Relaxed structures: Cmcm Gd3NbO7(111) on P-3m1 Cs2PtC2(10-10)

2 cells of Gd3NbO7(111) on 4 of Cs2PtC2(10-10), with [10-1] along [0001]; the film is strained by −1.6% and −4.4% in the plane and +2.5% along its normal. The learned potential PET-MAD placed the film on the substrate, for up to three pairs of terminations. DFT then relaxed up to 6 Å on each side of the interface, with the rest of the substrate held and the rest of the film rigid, and the same atoms of each slab alone.

The interface (40 C, 40 Cs, 48 Gd, 16 Nb, 112 O and 20 Pt atoms), relaxed in r2SCAN+rVV10:
276
Lattice="-10.3974 0 0 -5.1987 -11.2763 0 0 0 57.6" pbc="T T F"
Cs -11.988 -8.437 7.177
Cs -6.789 -8.437 7.177
Cs -6.789 -2.799 7.177
Cs -1.591 -2.799 7.177
Pt -15.306 -11.267 8.738
C -13.341 -11.267 8.749
Pt -10.108 -11.267 8.738
C -8.142 -11.267 8.749
Pt -10.108 -5.629 8.738
C -8.142 -5.629 8.749
Pt -4.909 -5.629 8.738
C -2.943 -5.629 8.749
C -12.074 -11.262 8.769
C -6.875 -11.262 8.769
C -12.074 -5.624 8.769
C -6.875 -5.624 8.769
Cs -14.164 -8.453 10.423
Cs -8.965 -8.453 10.423
Cs -8.965 -2.815 10.423
Cs -3.767 -2.815 10.423
Cs -11.837 -5.638 11.992
Cs -6.638 -5.638 11.992
Cs -6.638 0 11.992
Cs -1.439 0 11.992
C -13.631 -8.457 13.62
C -12.362 -8.457 13.62
Pt -10.397 -8.457 13.62
C -8.433 -8.457 13.62
C -7.163 -8.457 13.62
Pt -5.199 -8.457 13.62
Pt -10.397 -2.819 13.62
C -8.433 -2.819 13.62
C -7.163 -2.819 13.62
Pt -5.199 -2.819 13.62
C -3.234 -2.819 13.62
C -1.965 -2.819 13.62
Cs -8.958 -5.638 15.247
Cs -3.759 -5.638 15.247
Cs -8.958 0 15.247
Cs -3.759 0 15.247
Cs -11.837 -8.457 16.875
Cs -6.638 -8.457 16.875
Cs -6.638 -2.819 16.875
Cs -1.439 -2.819 16.875
C -12.362 -5.638 18.502
Pt -10.397 -5.638 18.502
C -8.433 -5.638 18.502
C -7.163 -5.638 18.502
Pt -5.199 -5.638 18.502
C -3.234 -5.638 18.502
C -8.433 0 18.502
C -7.163 0 18.502
Pt -5.199 0 18.502
C -3.234 0 18.502
C -1.965 0 18.502
Pt 0 0 18.502
Cs -14.157 -8.457 20.13
Cs -8.958 -8.457 20.13
Cs -8.958 -2.819 20.13
Cs -3.759 -2.819 20.13
Cs -11.837 -5.638 21.758
Cs -6.638 -5.638 21.758
Cs -6.638 0 21.758
Cs -1.439 0 21.758
C -13.631 -8.457 23.385
C -12.362 -8.457 23.385
Pt -10.397 -8.457 23.385
C -8.433 -8.457 23.385
C -7.163 -8.457 23.385
Pt -5.199 -8.457 23.385
Pt -10.397 -2.819 23.385
C -8.433 -2.819 23.385
C -7.163 -2.819 23.385
Pt -5.199 -2.819 23.385
C -3.234 -2.819 23.385
C -1.965 -2.819 23.385
Cs -8.981 -11.229 24.974
Cs -3.703 -5.688 25.007
Cs -8.867 -5.644 24.951
Cs -14.138 -11.265 25.067
Cs -6.832 -2.9 26.643
Cs -1.93 -2.815 26.641
Cs -11.091 -8.354 26.74
Cs -6.018 -8.387 26.674
C -10.285 -11.215 28.094
Pt -12.262 -11.242 28.202
C -9.026 -11.178 28.213
C -7.527 -5.664 28.168
C -14.227 -11.14 28.321
Pt -9.501 -5.649 28.33
C -6.267 -5.608 28.253
Pt -7.064 -11.118 28.407
C -15.487 -11.048 28.394
Pt -4.31 -5.465 28.444
C -11.469 -5.534 28.511
C -12.73 -5.416 28.544
Cs -10.169 -2.604 29.498
Cs -13.313 -8.31 29.62
Cs -8.033 -8.249 29.81
Cs -4.942 -2.447 29.799
O -7.09 -4.141 30.958
O -10.442 -10.009 31.068
Gd -7.342 -0.051 31.341
Gd -10.189 -5.803 31.361
Gd -7.571 -11.25 31.54
Gd -5.19 -5.519 31.532
O -8.768 -1.868 31.628
O -11.566 -7.535 31.693
O -1.118 -1.657 31.789
O -3.844 -7.184 31.873
O -6.468 -7.112 31.952
O -3.725 -1.418 32.076
O -14.349 -10.498 32.207
O -9.123 -7.479 32.407
Nb -7.693 -3.198 32.431
O -6.355 -1.791 32.43
Nb -10.498 -8.87 32.552
O -11.622 -4.903 32.641
Gd -5.102 -8.728 32.836
O -8.978 -4.733 32.905
Gd -2.469 -3.095 32.917
O -11.746 -10.414 33.203
O -8.961 -9.991 33.421
Gd -10.041 -1.028 33.399
O -6.464 -10.686 33.493
Gd -12.779 -6.677 33.497
O -3.888 -4.965 33.473
O -6.37 -4.406 33.489
Gd -7.604 -6.39 33.759
Gd -4.962 -0.707 33.823
O -11.19 -8.222 34.33
O -8.52 -2.594 34.286
O -14.144 -8.277 34.494
O -6.713 -8.307 34.529
O -11.482 -2.535 34.505
O -4.111 -2.654 34.578
Nb -7.707 -9.939 34.941
Nb -5.102 -4.309 34.967
Gd -10.057 -4.207 35.02
Gd -12.734 -9.894 35.185
O -5.854 -5.984 35.493
O -3.257 -0.321 35.505
O -8.842 -6.062 35.598
O -12.007 -5.992 35.683
O -6.215 -0.454 35.671
O -9.359 -0.322 35.655
O -8.8 -9.175 36.348
Gd -5.098 -7.93 36.252
Gd -2.482 -2.29 36.261
Gd -7.735 -1.898 36.346
Gd -10.342 -7.506 36.357
O -6.209 -3.571 36.384
O -6.33 -9.94 36.528
O -3.732 -4.299 36.539
O -11.5 -9.289 36.883
O -8.9 -3.651 36.883
O -14.149 -9.576 37.199
O -11.55 -3.938 37.199
Nb -15.387 -11.075 37.432
Gd -10.187 -11.073 37.431
Nb -12.788 -5.437 37.432
Gd -7.588 -5.435 37.431
O -3.635 -6.933 37.67
O -1.035 -1.295 37.67
O -6.283 -7.224 37.983
O -3.684 -1.586 37.983
O -11.485 -6.615 38.334
O -8.886 -0.977 38.334
Gd -7.461 -8.955 38.456
O -9.014 -7.338 38.464
Gd -4.862 -3.317 38.456
O -6.415 -1.7 38.464
Gd -12.706 -8.621 38.655
Gd -10.107 -2.983 38.655
O -5.787 -10.459 39.132
O -3.187 -4.821 39.132
O -11.857 -10.561 39.334
O -8.886 -10.457 39.282
O -9.257 -4.923 39.334
O -6.286 -4.819 39.282
Gd -4.966 -6.568 39.85
Gd -2.367 -0.93 39.85
Nb -10.166 -6.571 39.851
Nb -7.566 -0.932 39.851
O -14.046 -8.318 40.425
O -11.079 -8.214 40.375
O -11.447 -2.68 40.425
O -8.479 -2.575 40.375
O -6.75 -8.318 40.575
O -4.151 -2.68 40.575
Gd -10.226 -10.156 41.05
Gd -7.627 -4.518 41.05
Gd -5.073 -9.824 41.245
O -11.321 -5.803 41.247
Gd -2.473 -4.186 41.245
O -8.722 -0.165 41.247
O -8.849 -6.525 41.373
O -6.25 -0.887 41.373
O -3.656 -5.914 41.722
O -1.056 -0.276 41.722
O -6.305 -6.201 42.038
O -3.705 -0.563 42.038
Gd -12.74 -7.697 42.269
Nb -7.543 -7.7 42.27
Gd -10.141 -2.059 42.269
Nb -4.944 -2.062 42.27
O -8.787 -9.196 42.508
O -6.188 -3.558 42.508
O -11.436 -9.487 42.821
O -8.836 -3.848 42.821
O -6.24 -8.878 43.173
O -3.641 -3.24 43.173
Gd -12.614 -11.218 43.295
O -14.167 -9.601 43.302
Gd -10.014 -5.58 43.295
O -11.568 -3.963 43.302
Gd -7.461 -10.884 43.493
Gd -4.862 -5.245 43.493
O -8.34 -7.083 43.971
O -5.741 -1.445 43.971
O -11.439 -7.082 44.12
O -8.84 -1.444 44.12
O -4.012 -7.185 44.173
O -1.413 -1.547 44.173
Gd -10.187 -8.886 44.747
Nb -4.895 -8.831 44.652
Gd -7.588 -3.248 44.747
Nb -2.296 -3.193 44.652
O -8.846 -10.609 45.187
O -5.826 -10.467 45.215
O -6.246 -4.971 45.187
O -3.227 -4.829 45.215
O -11.844 -10.493 45.401
O -9.245 -4.855 45.401
Gd -12.767 -6.799 45.854
Gd -10.168 -1.161 45.854
O -6.116 -7.987 45.984
Gd -7.741 -6.46 46.041
O -3.517 -2.349 45.984
Gd -5.142 -0.821 46.041
O -14.013 -8.779 46.162
O -11.413 -3.141 46.162
O -8.848 -8.224 46.702
O -6.249 -2.586 46.702
Gd -7.406 -9.932 46.925
Gd -4.807 -4.293 46.925
O -11.476 -8.422 46.977
O -8.877 -2.784 46.977
Nb -12.707 -9.887 47.198
O -11.316 -5.758 47.163
Nb -10.107 -4.249 47.198
O -8.716 -0.119 47.163
O -3.566 -6.189 47.601
O -0.967 -0.551 47.601
Gd -4.925 -7.825 47.901
Gd -2.326 -2.187 47.901
O -6.189 -5.95 47.991
O -3.589 -0.312 47.991
O -11.463 -11.227 48.054
O -8.864 -5.589 48.054
O -13.683 -9.252 48.706
O -6.263 -9.277 48.654
Gd -10.105 -7.562 48.66
O -11.084 -3.613 48.706
O -3.664 -3.639 48.654
Gd -7.506 -1.924 48.66
Gd -15.185 -10.939 49.039
Gd -12.586 -5.301 49.039
Nb -10.034 -11.085 49.34
Nb -7.435 -5.447 49.34
O -9.768 -9.373 49.868
O -11.525 -6.789 49.911
O -7.169 -3.735 49.868
O -8.925 -1.151 49.911
O -7.914 -6.687 50.482
O -5.315 -1.049 50.482

The strained slab of Cmcm Gd3NbO7(111) alone (48 Gd, 16 Nb and 112 O atoms), relaxed in r2SCAN+rVV10:
176
Lattice="-10.3974 0 0 -5.1987 -11.2763 0 0 0 33.6" pbc="T T F"
O -10.21 -10.116 7.12
O -7.392 -4.399 7.079
Gd -9.956 -5.784 7.487
Gd -7.296 -0.103 7.489
O -11.426 -7.551 7.608
O -8.798 -1.916 7.574
Gd -7.819 -11.114 7.728
Gd -5.227 -5.447 7.733
O -3.829 -7.106 7.809
O -1.231 -1.482 7.798
O -6.439 -7.054 8.118
O -3.834 -1.426 8.137
O -14.282 -10.526 8.311
O -11.666 -4.895 8.384
Nb -10.439 -8.857 8.532
Nb -7.799 -3.205 8.488
O -9.057 -7.492 8.553
O -6.446 -1.829 8.578
Gd -5.049 -8.686 8.814
Gd -2.458 -3.053 8.845
O -9.05 -4.754 9.144
O -11.696 -10.392 9.223
Gd -12.733 -6.657 9.405
Gd -10.111 -1.016 9.37
O -6.476 -10.638 9.55
O -8.967 -10.011 9.521
O -6.366 -4.375 9.542
O -3.869 -4.983 9.564
Gd -7.573 -6.372 9.909
Gd -4.973 -0.722 9.925
O -11.178 -8.194 10.312
O -8.579 -2.557 10.301
O -14.122 -8.215 10.49
O -11.514 -2.559 10.492
O -6.673 -8.299 10.595
O -4.082 -2.653 10.612
Nb -7.676 -9.915 11.018
Nb -5.084 -4.277 11.027
Gd -12.725 -9.844 11.203
Gd -10.095 -4.19 11.159
O -5.87 -5.943 11.582
O -3.266 -0.298 11.582
O -8.847 -6.038 11.708
O -11.991 -5.946 11.7
O -6.243 -0.408 11.727
O -9.381 -0.298 11.694
Gd -5.073 -7.901 12.285
Gd -2.469 -2.264 12.289
O -8.788 -9.136 12.395
Gd -10.348 -7.491 12.379
O -6.193 -3.509 12.412
Gd -7.751 -1.861 12.369
O -6.321 -9.909 12.591
O -3.722 -4.271 12.595
O -11.484 -9.266 12.926
O -8.884 -3.628 12.926
O -14.133 -9.553 13.242
O -11.533 -3.915 13.242
Nb -15.371 -11.052 13.475
Gd -10.171 -11.05 13.474
Nb -12.772 -5.414 13.475
Gd -7.571 -5.411 13.474
O -3.619 -6.91 13.713
O -1.019 -1.272 13.713
O -6.267 -7.201 14.025
O -3.668 -1.562 14.025
O -11.469 -6.592 14.377
O -8.87 -0.954 14.377
Gd -7.445 -8.932 14.499
O -8.998 -7.315 14.507
Gd -4.846 -3.294 14.499
O -6.399 -1.677 14.507
Gd -12.69 -8.598 14.698
Gd -10.091 -2.959 14.698
O -5.771 -10.436 15.175
O -3.171 -4.797 15.175
O -8.869 -10.434 15.325
O -6.27 -4.796 15.325
O -11.84 -10.538 15.377
O -9.241 -4.899 15.377
Nb -10.15 -6.548 15.894
Gd -4.95 -6.545 15.893
Nb -7.55 -0.909 15.894
Gd -2.35 -0.907 15.893
O -11.062 -8.191 16.418
O -8.463 -2.552 16.418
O -14.03 -8.295 16.468
O -11.43 -2.657 16.468
O -6.734 -8.295 16.618
O -4.135 -2.656 16.618
Gd -10.21 -10.133 17.093
Gd -7.611 -4.495 17.093
Gd -5.056 -9.801 17.288
O -11.305 -5.78 17.29
Gd -2.457 -4.163 17.288
O -8.706 -0.142 17.29
O -8.833 -6.502 17.416
O -6.234 -0.864 17.416
O -3.64 -5.891 17.765
O -1.04 -0.253 17.765
O -6.289 -6.178 18.081
O -3.689 -0.539 18.081
Gd -12.724 -7.674 18.312
Nb -7.527 -7.677 18.313
Gd -10.125 -2.036 18.312
Nb -4.928 -2.039 18.313
O -8.771 -9.173 18.551
O -6.172 -3.535 18.551
O -11.42 -9.463 18.864
O -8.82 -3.825 18.864
O -6.224 -8.855 19.216
O -3.625 -3.217 19.216
Gd -12.598 -11.195 19.338
O -14.151 -9.578 19.345
Gd -9.998 -5.557 19.338
O -11.551 -3.94 19.345
Gd -7.445 -10.86 19.536
Gd -4.846 -5.222 19.536
O -8.324 -7.06 20.014
O -5.725 -1.422 20.014
O -3.996 -7.162 20.216
O -11.423 -7.059 20.163
O -1.397 -1.524 20.216
O -8.823 -1.421 20.163
Nb -4.879 -8.808 20.695
Nb -2.28 -3.17 20.695
Gd -10.171 -8.863 20.79
Gd -7.572 -3.224 20.79
O -8.829 -10.586 21.23
O -6.23 -4.947 21.23
O -5.81 -10.444 21.258
O -3.211 -4.805 21.258
O -11.828 -10.47 21.444
O -9.229 -4.831 21.444
Gd -12.751 -6.776 21.897
Gd -10.152 -1.137 21.897
O -6.1 -7.964 22.027
O -3.5 -2.326 22.027
Gd -7.725 -6.436 22.084
Gd -5.125 -0.798 22.084
O -13.996 -8.756 22.205
O -11.397 -3.118 22.205
O -8.832 -8.201 22.745
O -6.233 -2.563 22.745
Gd -7.39 -9.909 22.968
O -11.46 -8.399 23.02
Gd -4.791 -4.27 22.968
O -8.861 -2.761 23.02
Nb -12.691 -9.864 23.241
O -11.3 -5.734 23.206
Nb -10.091 -4.226 23.241
O -8.7 -0.096 23.206
O -3.55 -6.166 23.644
O -0.951 -0.528 23.644
Gd -4.909 -7.802 23.944
Gd -2.31 -2.164 23.944
O -6.173 -5.927 24.034
O -3.573 -0.289 24.034
O -11.447 -11.204 24.097
O -8.848 -5.566 24.097
O -6.247 -9.254 24.697
O -13.667 -9.228 24.749
Gd -10.089 -7.539 24.703
O -11.068 -3.59 24.749
O -3.648 -3.616 24.697
Gd -7.489 -1.901 24.703
Gd -15.169 -10.916 25.082
Gd -12.57 -5.278 25.082
Nb -10.018 -11.062 25.383
Nb -7.419 -5.423 25.383
O -9.752 -9.35 25.911
O -7.153 -3.712 25.911
O -11.508 -6.766 25.954
O -8.909 -1.128 25.954
O -7.898 -6.664 26.526
O -5.298 -1.026 26.526

The interface (40 C, 40 Cs, 48 Gd, 16 Nb, 112 O and 20 Pt atoms), relaxed in r2SCAN+rVV10:
276
Lattice="-10.3974 0 0 -5.1987 -11.2763 0 0 0 57.6" pbc="T T F"
Cs -11.988 -8.437 6.778
Cs -6.789 -8.437 6.778
Cs -6.789 -2.799 6.778
Cs -1.591 -2.799 6.778
Pt -15.306 -11.267 8.339
Pt -10.108 -11.267 8.339
Pt -10.108 -5.629 8.339
Pt -4.909 -5.629 8.339
C -13.341 -11.267 8.35
C -12.074 -11.262 8.37
C -8.142 -11.267 8.35
C -6.875 -11.262 8.37
C -12.074 -5.624 8.37
C -8.142 -5.629 8.35
C -6.875 -5.624 8.37
C -2.943 -5.629 8.35
Cs -14.164 -8.453 10.024
Cs -8.965 -8.453 10.024
Cs -8.965 -2.815 10.024
Cs -3.767 -2.815 10.024
Cs -11.837 -5.638 11.593
Cs -6.638 -5.638 11.593
Cs -6.638 0 11.593
Cs -1.439 0 11.593
C -13.631 -8.457 13.221
C -12.362 -8.457 13.221
Pt -10.397 -8.457 13.221
C -8.433 -8.457 13.221
C -7.163 -8.457 13.221
Pt -5.199 -8.457 13.221
Pt -10.397 -2.819 13.221
C -8.433 -2.819 13.221
C -7.163 -2.819 13.221
Pt -5.199 -2.819 13.221
C -3.234 -2.819 13.221
C -1.965 -2.819 13.221
Cs -8.958 -5.638 14.848
Cs -3.759 -5.638 14.848
Cs -8.958 0 14.848
Cs -3.759 0 14.848
Cs -11.837 -8.457 16.476
Cs -6.638 -8.457 16.476
Cs -6.638 -2.819 16.476
Cs -1.439 -2.819 16.476
C -12.362 -5.638 18.103
Pt -10.397 -5.638 18.103
C -8.433 -5.638 18.103
C -7.163 -5.638 18.103
Pt -5.199 -5.638 18.103
C -3.234 -5.638 18.103
C -8.433 0 18.103
C -7.163 0 18.103
Pt -5.199 0 18.103
C -3.234 0 18.103
C -1.965 0 18.103
Pt 0 0 18.103
Cs -14.157 -8.457 19.731
Cs -8.958 -8.457 19.731
Cs -8.958 -2.819 19.731
Cs -3.759 -2.819 19.731
Cs -11.837 -5.638 21.359
Cs -6.638 -5.638 21.359
Cs -6.638 0 21.359
Cs -1.439 0 21.359
C -13.631 -8.457 22.986
C -12.362 -8.457 22.986
Pt -10.397 -8.457 22.986
C -8.433 -8.457 22.986
C -7.163 -8.457 22.986
Pt -5.199 -8.457 22.986
Pt -10.397 -2.819 22.986
C -8.433 -2.819 22.986
C -7.163 -2.819 22.986
Pt -5.199 -2.819 22.986
C -3.234 -2.819 22.986
C -1.965 -2.819 22.986
Cs -3.716 -5.637 24.615
Cs -3.764 -0.012 24.627
Cs -8.967 -5.657 24.686
Cs -8.933 -0.03 24.666
Cs -6.641 -8.509 26.248
Cs -6.509 -2.873 26.22
Cs -11.703 -2.857 26.277
Cs -12.056 -8.495 26.428
Pt -5.156 -5.705 27.836
C -7.121 -5.673 27.907
C -3.193 -5.722 27.904
Pt -5.156 -0.148 27.919
C -3.184 -0.125 27.858
C -1.914 -0.077 27.891
C -12.322 -5.671 28.007
C -8.392 -5.62 27.987
Pt -10.342 -0.062 27.96
C -7.112 -0.084 28.012
C -8.385 -0.044 28.021
Pt -10.36 -5.601 28.057
Cs -9.249 -8.577 29.402
Cs -2.995 -2.953 29.682
Cs -7.834 -2.847 29.753
Cs -4.911 -8.503 29.941
O -9.302 -10.394 31.612
O -6.729 -4.771 31.597
O -7.548 -7.84 31.825
O -3.445 -4.795 31.844
O -5.053 -2.193 31.835
O -5.987 -10.379 31.857
Nb -4.921 -0.485 32.443
Nb -7.488 -6.141 32.465
Gd -12.782 -6.371 32.682
Gd -10.219 -0.743 32.679
O -8.672 -2.445 33.025
Gd -7.524 -9.752 33.143
O -11.27 -8.085 33.065
O -3.91 -8.049 33.071
Gd -4.937 -4.098 33.135
O -1.327 -2.424 33.077
O -6.167 -6.13 33.827
O -8.801 -5.763 33.776
O -3.593 -0.521 33.811
O -6.203 -0.112 33.791
Gd -12.682 -9.489 33.894
Gd -10.08 -3.848 33.89
O -14.049 -11.176 34.179
O -11.435 -5.528 34.19
O -1.125 -0.233 34.549
O -3.699 -5.881 34.563
Nb -4.859 -7.445 34.665
Nb -2.281 -1.813 34.66
O -6.111 -8.871 34.846
Gd -10.206 -7.402 34.908
O -3.521 -3.244 34.855
Gd -7.607 -1.76 34.896
O -8.721 -9.092 35.116
O -6.13 -3.45 35.115
O -13.974 -8.548 35.672
O -11.376 -2.898 35.673
Gd -9.854 -10.871 35.794
O -11.482 -9.311 35.806
Gd -7.252 -5.229 35.801
O -8.884 -3.67 35.796
Gd -15.25 -10.536 35.965
Gd -12.642 -4.893 35.975
O -5.708 -6.832 36.446
O -3.116 -1.196 36.447
O -11.77 -6.864 36.627
O -8.758 -6.71 36.636
O -9.17 -1.226 36.623
O -6.165 -1.074 36.63
Gd -7.415 -8.441 37.137
Gd -4.817 -2.802 37.135
Nb -12.689 -8.505 37.22
Nb -10.092 -2.863 37.216
O -13.582 -10.139 37.701
O -10.983 -4.501 37.701
O -6.152 -10.244 37.751
O -3.553 -4.606 37.751
O -9.254 -10.243 37.901
O -6.654 -4.605 37.901
Gd -10.13 -6.443 38.376
Gd -7.531 -0.805 38.376
O -13.825 -7.729 38.573
Gd -4.977 -6.111 38.571
O -11.225 -2.09 38.573
Gd -2.378 -0.473 38.571
O -11.353 -8.451 38.699
O -8.754 -2.812 38.699
O -6.16 -7.839 39.047
O -3.56 -2.201 39.047
O -8.809 -8.126 39.363
O -6.209 -2.488 39.363
Nb -10.047 -9.626 39.596
Gd -4.846 -9.623 39.595
Nb -7.448 -3.987 39.596
Gd -2.247 -3.985 39.595
O -11.291 -11.122 39.834
O -8.692 -5.483 39.834
O -11.34 -5.774 40.147
O -8.741 -0.136 40.147
O -8.744 -10.803 40.498
O -6.145 -5.165 40.498
Gd -12.518 -7.505 40.62
O -3.674 -5.888 40.628
Gd -9.919 -1.867 40.62
O -1.075 -0.25 40.628
Gd -7.366 -7.171 40.819
Gd -4.766 -1.533 40.819
O -10.844 -9.009 41.296
O -8.244 -3.371 41.296
O -13.943 -9.008 41.446
O -11.343 -3.369 41.446
O -6.516 -9.111 41.499
O -3.917 -3.473 41.499
Gd -12.622 -10.757 42.014
Nb -7.425 -10.759 42.015
Gd -10.023 -5.119 42.014
Nb -4.826 -5.121 42.015
O -5.738 -6.764 42.539
O -3.139 -1.126 42.539
O -8.706 -6.868 42.589
O -6.106 -1.23 42.589
O -11.807 -6.868 42.739
O -9.208 -1.23 42.739
Gd -4.886 -8.706 43.214
Gd -2.286 -3.068 43.214
O -8.58 -9.991 43.411
Gd -10.13 -8.374 43.409
O -5.981 -4.353 43.411
Gd -7.53 -2.736 43.409
O -6.108 -10.713 43.537
O -3.509 -5.075 43.537
O -11.312 -10.102 43.886
O -8.713 -4.464 43.886
O -13.961 -10.389 44.202
O -11.362 -4.751 44.202
Nb -12.6 -6.25 44.435
Gd -7.4 -6.247 44.433
Nb -10.001 -0.612 44.435
Gd -4.801 -0.609 44.433
O -13.845 -7.746 44.672
O -11.245 -2.108 44.672
O -6.095 -8.037 44.985
O -3.496 -2.398 44.985
O -11.298 -7.428 45.337
O -8.698 -1.79 45.337
Gd -7.222 -9.79 45.541
O -8.778 -8.159 45.453
Gd -4.622 -4.152 45.541
O -6.179 -2.521 45.453
Gd -12.512 -9.406 45.595
Gd -9.912 -3.768 45.595
O -8.716 -11.258 46.162
O -3.007 -5.71 46.205
O -6.117 -5.62 46.162
O -0.407 -0.071 46.205
O -9.145 -5.717 46.285
O -6.545 -0.079 46.285
Gd -4.87 -7.468 46.707
Gd -2.271 -1.83 46.707
Nb -9.878 -7.401 46.855
Nb -7.279 -1.762 46.855
O -10.874 -9.035 47.249
O -8.275 -3.397 47.249
O -13.845 -9.066 47.361
O -11.246 -3.427 47.361
O -6.354 -9.094 47.557
O -3.754 -3.455 47.557
Gd -9.989 -10.928 47.936
Gd -7.39 -5.289 47.936
O -8.581 -7.277 48.304
O -11.105 -6.697 48.328
O -5.982 -1.639 48.304
O -8.505 -1.059 48.328
Gd -15.196 -10.625 48.455
Gd -12.597 -4.987 48.455
O -5.926 -6.907 48.745
O -3.327 -1.268 48.745
Gd -12.492 -8.609 49
Gd -9.893 -2.971 49
O -8.466 -9.853 49.215
O -5.867 -4.215 49.215
Nb -7.16 -8.446 49.372
O -3.259 -6.746 49.446
Nb -4.561 -2.808 49.372
O -0.66 -1.108 49.446
O -11.113 -10.226 49.676
O -8.514 -4.588 49.676
O -13.707 -10.162 50.007
O -11.108 -4.523 50.007
Gd -9.715 -6.171 50.087
Gd -7.115 -0.533 50.087
O -6.127 -9.729 50.279
Gd -4.93 -5.856 50.309
O -3.528 -4.09 50.279
Gd -2.331 -0.218 50.309
O -7.715 -7.324 50.789
O -5.115 -1.686 50.789

The strained slab of Cmcm Gd3NbO7(111) alone (48 Gd, 16 Nb and 112 O atoms), relaxed in r2SCAN+rVV10:
176
Lattice="-10.3974 0 0 -5.1987 -11.2763 0 0 0 33.6" pbc="T T F"
O -11.298 -10.674 7.179
O -8.7 -5.035 7.18
O -5.98 -10.42 7.425
O -3.379 -4.781 7.425
O -8.126 -8.027 7.569
O -5.526 -2.389 7.569
Nb -7.768 -6.333 8.022
Nb -5.168 -0.696 8.022
Gd -12.702 -6.338 8.291
Gd -10.103 -0.699 8.291
O -3.739 -8.084 8.704
O -11.159 -7.969 8.661
O -1.14 -2.446 8.704
O -8.56 -2.331 8.661
Gd -7.383 -9.763 8.823
Gd -4.783 -4.125 8.823
O -6.036 -6.115 8.934
O -3.437 -0.477 8.934
Gd -12.408 -9.664 8.998
Gd -9.809 -4.025 8.999
O -8.626 -5.998 9.634
O -6.026 -0.359 9.633
O -13.928 -11.076 9.774
O -11.328 -5.438 9.774
Nb -4.809 -7.388 10.135
O -3.656 -5.829 10.137
Nb -2.21 -1.75 10.135
O -1.057 -0.191 10.137
O -6.049 -8.827 10.367
O -3.449 -3.189 10.367
Gd -10.21 -7.429 10.552
Gd -7.611 -1.79 10.552
O -8.688 -9.114 10.745
O -6.089 -3.475 10.745
O -11.543 -9.312 11.276
O -14.032 -8.388 11.345
O -8.944 -3.674 11.276
O -11.432 -2.75 11.345
Gd -9.86 -10.858 11.39
Gd -7.26 -5.22 11.39
Gd -15.136 -10.453 11.523
Gd -12.537 -4.815 11.524
O -5.713 -6.773 11.901
O -3.114 -1.135 11.901
O -11.746 -6.835 12.206
O -9.146 -1.196 12.206
O -8.716 -6.719 12.264
O -6.116 -1.081 12.264
Nb -12.679 -8.483 12.725
Gd -7.389 -8.443 12.693
Nb -10.08 -2.845 12.725
Gd -4.79 -2.805 12.692
O -6.114 -10.23 13.303
O -13.544 -10.125 13.253
O -3.515 -4.592 13.303
O -10.945 -4.487 13.253
O -9.216 -10.229 13.453
O -6.617 -4.591 13.453
Gd -10.093 -6.429 13.928
Gd -7.493 -0.791 13.928
O -13.787 -7.715 14.125
Gd -4.939 -6.098 14.123
O -11.188 -2.076 14.125
Gd -2.34 -0.46 14.123
O -11.315 -8.437 14.251
O -8.716 -2.799 14.251
O -6.122 -7.826 14.599
O -3.522 -2.187 14.599
O -8.771 -8.112 14.915
O -6.171 -2.474 14.915
Nb -10.009 -9.612 15.148
Gd -4.809 -9.609 15.147
Nb -7.41 -3.974 15.148
Gd -2.209 -3.971 15.147
O -11.253 -11.108 15.386
O -8.654 -5.47 15.386
O -11.302 -5.76 15.699
O -8.703 -0.122 15.699
O -8.706 -10.79 16.051
O -6.107 -5.151 16.051
Gd -12.48 -7.491 16.172
O -3.636 -5.874 16.18
Gd -9.881 -1.853 16.172
O -1.037 -0.236 16.18
Gd -7.328 -7.157 16.371
Gd -4.729 -1.519 16.371
O -10.806 -8.995 16.849
O -8.207 -3.357 16.849
O -13.905 -8.994 16.998
O -11.306 -3.356 16.998
O -6.479 -9.097 17.051
O -3.879 -3.459 17.051
Gd -12.585 -10.743 17.566
Nb -7.387 -10.745 17.567
Gd -9.985 -5.105 17.566
Nb -4.788 -5.107 17.567
O -8.668 -6.855 18.141
O -5.7 -6.75 18.092
O -6.068 -1.216 18.141
O -3.101 -1.112 18.092
O -11.769 -6.854 18.291
O -9.17 -1.216 18.291
Gd -4.848 -8.692 18.766
Gd -2.249 -3.054 18.766
O -8.542 -9.978 18.963
Gd -10.092 -8.361 18.961
O -5.943 -4.339 18.963
Gd -7.492 -2.722 18.961
O -6.07 -10.7 19.089
O -3.471 -5.061 19.089
O -11.274 -10.088 19.438
O -8.675 -4.45 19.438
O -13.923 -10.375 19.754
O -11.324 -4.737 19.754
Nb -12.562 -6.236 19.987
Gd -7.362 -6.234 19.985
Nb -9.963 -0.598 19.987
Gd -4.763 -0.596 19.985
O -13.807 -7.732 20.224
O -11.207 -2.094 20.224
O -6.058 -8.023 20.537
O -3.458 -2.385 20.537
O -11.26 -7.414 20.889
O -8.661 -1.776 20.889
O -8.741 -8.146 21.005
O -6.141 -2.507 21.005
Gd -7.184 -9.776 21.093
Gd -12.474 -9.393 21.147
Gd -4.585 -4.138 21.093
Gd -9.875 -3.754 21.147
O -8.679 -11.244 21.714
O -6.079 -5.606 21.714
O -9.107 -5.703 21.837
O -2.969 -5.696 21.757
O -6.507 -0.065 21.837
O -0.369 -0.058 21.757
Gd -4.832 -7.454 22.259
Gd -2.233 -1.816 22.259
Nb -9.84 -7.387 22.407
Nb -7.241 -1.749 22.407
O -10.837 -9.021 22.801
O -8.237 -3.383 22.801
O -13.807 -9.052 22.913
O -11.208 -3.414 22.913
O -6.316 -9.08 23.109
O -3.716 -3.442 23.109
Gd -9.951 -10.914 23.488
Gd -7.352 -5.276 23.488
O -8.543 -7.263 23.856
O -11.067 -6.683 23.88
O -5.944 -1.625 23.856
O -8.468 -1.045 23.88
Gd -15.158 -10.612 24.007
Gd -12.559 -4.973 24.007
O -5.888 -6.893 24.297
O -3.289 -1.255 24.297
Gd -12.454 -8.595 24.552
Gd -9.855 -2.957 24.552
O -8.429 -9.839 24.767
O -5.829 -4.201 24.767
Nb -7.123 -8.432 24.924
Nb -4.523 -2.794 24.924
O -3.221 -6.732 24.998
O -0.622 -1.094 24.998
O -11.075 -10.212 25.228
O -8.476 -4.574 25.228
O -13.669 -10.148 25.559
Gd -9.677 -6.157 25.639
O -11.07 -4.51 25.559
Gd -7.078 -0.519 25.639
O -6.089 -9.715 25.831
O -3.49 -4.077 25.831
Gd -4.892 -5.842 25.861
Gd -2.293 -0.204 25.861
O -7.677 -7.311 26.341
O -5.077 -1.673 26.341
